Relaxed point defects in NiCo3Nb4Sn4 (P-43m)

Each is one defect in a periodic cell, named by the atoms that it adds and removes. Nearby atoms may have rearranged, and its site needn't be the most stable one. Unless it was free, the lattice is the bulk crystal's, which may come from another functional.

One interstitial H atom (Co3HNb4NiSn4), relaxed in r2SCAN with the lattice free:
13
Lattice="5.9829 0 0 0 5.9605 0.0084 0 0.0084 5.9605" pbc="T T T"
Sn 4.61 1.297 1.307
Sn 1.429 4.488 1.398
Nb 1.668 1.565 1.575
Nb 4.311 4.182 1.703
Co 0.065 2.938 2.948
H 3.286 2.938 2.948
Co 3.017 5.918 2.952
Nb 4.311 1.693 4.192
Nb 1.668 4.31 4.321
Sn 1.429 1.387 4.498
Sn 4.61 4.578 4.589
Co 3.017 2.942 5.928
Ni 0.116 5.922 5.932
